Relaxed structures from a DFT study of the 180° domain wall on (010) in polar orthorhombic (Pca21) ZrO2

They can include metastable forms and reference structures, such as a clean host or a free molecule. Learned potentials proposed many of the starting structures, and made any amorphous part.

The unit cell (ZrO2), relaxed in r2SCAN+rVV10:
{"group": "Pca2_1", "cell": {"a": 5.271, "b": 5.06, "c": 5.083}, "sites": [["O", "4a", 0.1323, 0.5704, 0.6355], ["O", "4a", 0.2319, 0.0382, 0.2466], ["Zr", "4a", 0.0308, 0.7671, 0.9979]]}

The unit cell (ZrO2), relaxed in LDA:
{"group": "Pca2_1", "cell": {"a": 5.213, "b": 5.016, "c": 5.03}, "sites": [["O", "4a", 0.1321, 0.5717, 0.6356], ["O", "4a", 0.2342, 0.0394, 0.2457], ["Zr", "4a", 0.0315, 0.7677, 0.9987]]}

The unit cell (ZrO2), relaxed in HSE06:
{"group": "Pca2_1", "cell": {"a": 5.267, "b": 5.057, "c": 5.083}, "sites": [["O", "4a", 0.1357, 0.566, 0.6402], ["O", "4a", 0.2285, 0.0348, 0.2446], ["Zr", "4a", 0.0307, 0.7661, 0.9952]]}

The unit cell (ZrO2), relaxed in r2SCAN:
{"group": "Pca2_1", "cell": {"a": 5.286, "b": 5.072, "c": 5.097}, "sites": [["O", "4a", 0.1341, 0.5678, 0.638], ["O", "4a", 0.2295, 0.0364, 0.2454], ["Zr", "4a", 0.0306, 0.7665, 0.9966]]}

The unit cell (ZrO2), relaxed in PBEsol:
{"group": "Pca2_1", "cell": {"a": 5.256, "b": 5.05, "c": 5.07}, "sites": [["O", "4a", 0.1329, 0.57, 0.6367], ["O", "4a", 0.2319, 0.0381, 0.2453], ["Zr", "4a", 0.0313, 0.7672, 0.998]]}
